Relaxed structures: P42/nmc ZrO2(100) on Fd-3m Ca2Nb2O7(110)

4 cells of ZrO2(100) on 1 of Ca2Nb2O7(110), with [010] along [1-10]; the film is strained by +2.4% and +0.1% in the plane and −1.0% along its normal. The learned potential PET-MAD placed the film on the substrate, for up to three pairs of terminations. DFT then relaxed up to 6 Å on each side of the interface, with the rest of the substrate held and the rest of the film rigid, and the same atoms of each slab alone.

The interface (20 Ca, 20 Nb, 158 O and 44 Zr atoms), relaxed in r2SCAN+rVV10:
242
Lattice="7.3645 0 0 0 10.415 0 0 0 51.84" pbc="T T F"
O 1.492 2.868 6.715
O 5.863 2.868 6.722
Nb 7.36 3.786 7.215
Ca 3.673 4.006 7.27
O 1.39 5.416 7.484
O 5.986 5.421 7.483
O 3.684 6.147 8.672
Ca 1.875 1.319 8.923
Ca 5.483 1.318 8.926
O 0 7.291 8.947
O 3.678 2.783 8.993
O 0.001 3.284 9.024
Nb 1.745 6.417 9.038
Nb 5.614 6.416 9.04
O 3.681 10.117 8.983
O 7.363 0.307 9.193
O 2.253 7.931 10.195
O 5.115 7.932 10.198
O 1.471 5.232 10.431
O 5.891 5.231 10.432
Nb 3.682 9.238 10.576
Ca 0.001 9.172 10.734
Nb 0 3.808 10.914
Ca 3.682 3.805 10.957
O 1.462 2.675 11.227
O 5.9 2.676 11.224
O 2.259 0.065 11.251
O 5.102 0.066 11.254
O 0 0.596 12.659
Nb 1.841 1.302 12.659
Nb 5.523 1.302 12.659
O 3.682 2.008 12.659
O 0 4.612 12.659
O 3.682 5.207 12.659
Ca 1.841 6.509 12.659
Ca 5.523 6.509 12.659
O 0 7.811 12.659
O 3.682 8.407 12.659
O 2.262 0 14.079
O 5.102 0 14.079
O 1.42 2.604 14.079
O 5.945 2.604 14.079
Nb 0 3.906 14.5
Ca 3.682 3.906 14.5
Ca 0 9.113 14.5
Nb 3.682 9.113 14.5
O 1.42 5.207 14.921
O 5.945 5.207 14.921
O 2.262 7.811 14.921
O 5.102 7.811 14.921
O 0 0 16.341
Ca 1.841 1.302 16.341
Ca 5.523 1.302 16.341
O 3.682 2.604 16.341
O 0 3.2 16.341
O 3.682 5.803 16.341
Nb 1.841 6.509 16.341
Nb 5.523 6.509 16.341
O 0 7.215 16.341
O 3.682 9.819 16.341
O 1.42 5.207 17.761
O 5.945 5.207 17.761
O 2.262 7.811 17.761
O 5.102 7.811 17.761
Nb 0 3.906 18.182
Ca 3.682 3.906 18.182
Ca 0 9.113 18.182
Nb 3.682 9.113 18.182
O 2.262 0 18.604
O 5.102 0 18.604
O 1.42 2.604 18.604
O 5.945 2.604 18.604
O 3.681 5.292 19.915
Ca 1.863 6.598 19.934
Ca 5.497 6.6 19.933
O 0.021 0.629 19.979
Nb 5.604 1.239 19.985
Nb 1.946 1.302 19.98
O 3.699 2.059 20.007
O 7.359 4.589 20.032
O 3.682 8.458 20.026
O 7.362 7.86 20.056
O 2.243 0.021 21.399
O 5.115 0.016 21.4
O 1.415 2.621 21.454
O 5.952 2.616 21.462
Ca 3.697 3.99 21.718
Nb 7.363 3.819 21.836
Ca 0.009 9.137 21.999
O 5.906 5.25 22.137
O 1.451 5.251 22.122
Nb 3.677 9.261 22.091
O 5.096 7.948 22.548
O 2.25 7.955 22.54
O 0.004 0.365 23.419
O 3.676 5.806 23.443
Ca 1.936 1.315 23.48
Ca 5.432 1.304 23.507
O 3.69 2.752 23.504
Nb 1.813 6.393 23.546
Nb 5.565 6.404 23.557
O 7.358 7.115 23.666
O 3.678 10.126 23.672
O 0.001 3.698 23.82
Ca 3.69 3.898 25.34
O 1.834 5.823 25.348
O 5.468 5.826 25.369
O 1.664 2.36 25.578
O 5.726 2.364 25.615
Nb 0 3.255 25.733
O 0.055 4.581 27.049
O 3.546 7.567 27.215
O 6.828 9.988 27.224
O 3.619 10.33 27.226
O 3.728 2.426 27.298
Zr 2.061 1.331 27.428
O 3.607 5.051 27.391
Zr 1.793 6.413 27.401
Zr 5.303 6.468 27.393
O 7.255 7.242 27.394
Zr 5.483 1.099 27.468
O 0.037 2.096 27.488
Zr 3.542 9.026 28.846
Zr 7.218 8.927 28.866
O 1.663 0.031 28.954
Zr 3.742 3.779 28.972
O 5.595 5.225 29.006
O 1.759 7.884 29.033
O 5.342 7.876 29.04
O 5.5 2.638 29.079
O 1.914 2.674 29.077
Zr 0.01 3.678 29.103
O 1.617 5.245 29.062
O 5.295 0.023 29.19
Zr 1.828 1.004 30.84
O 7.343 2.114 30.775
O 3.64 4.671 30.803
O 7.26 7.281 30.85
O 3.398 9.809 30.798
O 7.27 9.898 30.806
Zr 5.527 1.105 30.891
O 3.64 2.003 30.906
O 7.264 4.687 30.868
Zr 1.733 6.327 30.866
Zr 5.43 6.298 30.86
O 3.589 7.215 30.913
O 1.752 0.014 32.598
O 5.434 0.014 32.598
O 1.751 2.629 32.599
O 5.434 2.629 32.599
Zr 3.593 3.622 32.599
Zr 7.275 3.622 32.599
O 1.752 5.221 32.598
O 5.434 5.221 32.598
O 1.751 7.837 32.599
O 5.434 7.837 32.599
Zr 3.593 8.83 32.599
Zr 7.275 8.83 32.599
Zr 1.75 1.046 34.379
Zr 5.433 1.046 34.379
O 3.592 2.039 34.379
O 7.274 2.039 34.379
O 3.592 4.654 34.38
O 7.274 4.654 34.38
Zr 1.75 6.253 34.379
Zr 5.433 6.253 34.379
O 3.592 7.246 34.379
O 7.274 7.246 34.379
O 3.592 9.861 34.38
O 7.274 9.861 34.38
O 1.752 0.014 36.158
O 5.434 0.014 36.158
O 1.751 2.629 36.158
O 5.434 2.629 36.158
Zr 3.593 3.622 36.159
Zr 7.275 3.622 36.159
O 1.752 5.221 36.158
O 5.434 5.221 36.158
O 1.751 7.837 36.158
O 5.434 7.837 36.158
Zr 3.593 8.83 36.159
Zr 7.275 8.83 36.159
Zr 1.75 1.046 37.939
Zr 5.433 1.046 37.939
O 3.592 2.039 37.939
O 7.274 2.039 37.939
O 3.592 4.654 37.939
O 7.274 4.654 37.939
Zr 1.75 6.253 37.939
Zr 5.433 6.253 37.939
O 3.592 7.246 37.939
O 7.274 7.246 37.939
O 3.592 9.861 37.939
O 7.274 9.861 37.939
O 1.752 0.014 39.718
O 5.434 0.014 39.718
O 1.751 2.629 39.718
O 5.434 2.629 39.718
Zr 3.593 3.622 39.719
Zr 7.275 3.622 39.719
O 1.752 5.221 39.718
O 5.434 5.221 39.718
O 1.751 7.837 39.718
O 5.434 7.837 39.718
Zr 3.593 8.83 39.719
Zr 7.275 8.83 39.719
Zr 1.744 1.11 41.385
Zr 5.426 1.11 41.385
O 3.589 2.014 41.368
O 7.272 2.014 41.368
Zr 1.744 6.318 41.385
Zr 5.426 6.318 41.385
O 3.589 7.221 41.368
O 7.272 7.221 41.368
O 3.6 4.643 41.534
O 7.283 4.643 41.534
O 3.6 9.85 41.534
O 7.283 9.85 41.534
O 1.757 0.204 43.289
O 5.439 0.204 43.289
O 1.753 2.855 43.31
O 5.435 2.855 43.31
O 1.757 5.411 43.289
O 5.439 5.411 43.289
O 1.753 8.062 43.31
O 5.435 8.062 43.31
Zr 3.597 4.048 43.568
Zr 7.279 4.048 43.568
Zr 3.597 9.255 43.568
Zr 7.279 9.255 43.568
Zr 1.752 1.499 44.815
Zr 5.434 1.499 44.815
Zr 1.752 6.706 44.815
Zr 5.434 6.706 44.815
O 3.597 0.171 45.094
O 7.279 0.171 45.094
O 3.594 2.608 45.137
O 7.276 2.608 45.137
O 3.597 5.378 45.094
O 7.279 5.378 45.094
O 3.594 7.816 45.137
O 7.276 7.816 45.137

The strained slab of P42/nmc ZrO2(100) alone (88 O and 44 Zr atoms), relaxed in r2SCAN+rVV10:
132
Lattice="7.3645 0 0 0 10.415 0 0 0 32" pbc="T T F"
O 3.691 2.542 7.024
O 3.481 7.749 7.025
O 3.563 0.068 7.062
O 0.016 2.214 7.146
O 0.387 4.904 7.066
O 3.61 5.276 7.062
O 7.157 7.421 7.147
O 6.786 10.111 7.066
Zr 1.95 1.486 7.323
Zr 5.223 6.693 7.323
Zr 5.459 1.24 7.382
Zr 1.714 6.448 7.382
Zr 3.731 3.963 8.63
Zr 3.442 9.171 8.63
Zr 0.023 3.831 8.693
Zr 7.15 9.039 8.694
O 1.635 0.134 8.776
O 5.537 5.341 8.777
O 5.508 2.742 8.868
O 1.912 2.767 8.898
O 1.665 7.949 8.869
O 5.26 7.974 8.898
O 5.26 0.117 9.018
O 1.913 5.324 9.018
O 3.832 4.559 10.62
O 7.29 4.712 10.636
O 3.34 9.767 10.62
O 7.248 9.919 10.636
Zr 1.796 1.063 10.73
O 7.33 2.11 10.703
Zr 5.375 6.27 10.73
O 7.206 7.318 10.704
Zr 5.53 1.167 10.773
O 3.618 1.947 10.823
Zr 1.642 6.374 10.773
O 3.554 7.154 10.823
O 1.745 0.028 12.443
O 5.427 0.028 12.443
O 1.744 2.644 12.444
O 5.427 2.644 12.444
Zr 3.586 3.637 12.444
Zr 7.268 3.637 12.444
O 1.745 5.236 12.443
O 5.427 5.236 12.443
O 1.744 7.851 12.444
O 5.427 7.851 12.444
Zr 3.586 8.844 12.444
Zr 7.268 8.844 12.444
Zr 1.743 1.06 14.224
Zr 5.426 1.06 14.224
O 3.585 2.053 14.224
O 7.268 2.053 14.224
O 3.585 4.668 14.225
O 7.267 4.668 14.225
Zr 1.743 6.268 14.224
Zr 5.426 6.268 14.224
O 3.585 7.261 14.224
O 7.268 7.261 14.224
O 3.585 9.876 14.225
O 7.267 9.876 14.225
O 1.745 0.028 16.003
O 5.427 0.028 16.003
O 1.744 2.644 16.003
O 5.427 2.644 16.003
Zr 3.586 3.637 16.004
Zr 7.268 3.637 16.004
O 1.745 5.236 16.003
O 5.427 5.236 16.003
O 1.744 7.851 16.003
O 5.427 7.851 16.003
Zr 3.586 8.844 16.004
Zr 7.268 8.844 16.004
Zr 1.743 1.06 17.784
Zr 5.426 1.06 17.784
O 3.585 2.053 17.784
O 7.268 2.053 17.784
O 3.585 4.668 17.784
O 7.267 4.668 17.784
Zr 1.743 6.268 17.784
Zr 5.426 6.268 17.784
O 3.585 7.261 17.784
O 7.268 7.261 17.784
O 3.585 9.876 17.784
O 7.267 9.876 17.784
O 1.745 0.028 19.563
O 5.427 0.028 19.563
O 1.744 2.644 19.563
O 5.427 2.644 19.563
Zr 3.586 3.637 19.564
Zr 7.268 3.637 19.564
O 1.745 5.236 19.563
O 5.427 5.236 19.563
O 1.744 7.851 19.563
O 5.427 7.851 19.563
Zr 3.586 8.844 19.564
Zr 7.268 8.844 19.564
Zr 1.737 1.125 21.23
Zr 5.419 1.125 21.23
O 3.582 2.028 21.213
O 7.264 2.028 21.213
Zr 1.737 6.332 21.23
Zr 5.419 6.332 21.23
O 3.582 7.236 21.213
O 7.264 7.236 21.213
O 3.593 4.657 21.379
O 7.276 4.657 21.379
O 3.593 9.865 21.379
O 7.276 9.865 21.379
O 1.75 0.218 23.134
O 5.432 0.218 23.134
O 1.75 5.426 23.134
O 5.432 5.426 23.134
O 1.746 2.869 23.155
O 5.428 2.869 23.155
O 1.746 8.077 23.155
O 5.428 8.077 23.155
Zr 3.59 4.062 23.413
Zr 7.272 4.062 23.413
Zr 3.59 9.27 23.413
Zr 7.272 9.27 23.413
Zr 1.745 1.513 24.66
Zr 5.427 1.513 24.66
Zr 1.745 6.721 24.66
Zr 5.427 6.721 24.66
O 3.59 0.185 24.939
O 7.272 0.185 24.939
O 3.59 5.393 24.939
O 7.272 5.393 24.939
O 3.587 2.623 24.982
O 7.269 2.623 24.982
O 3.587 7.831 24.982
O 7.269 7.831 24.982
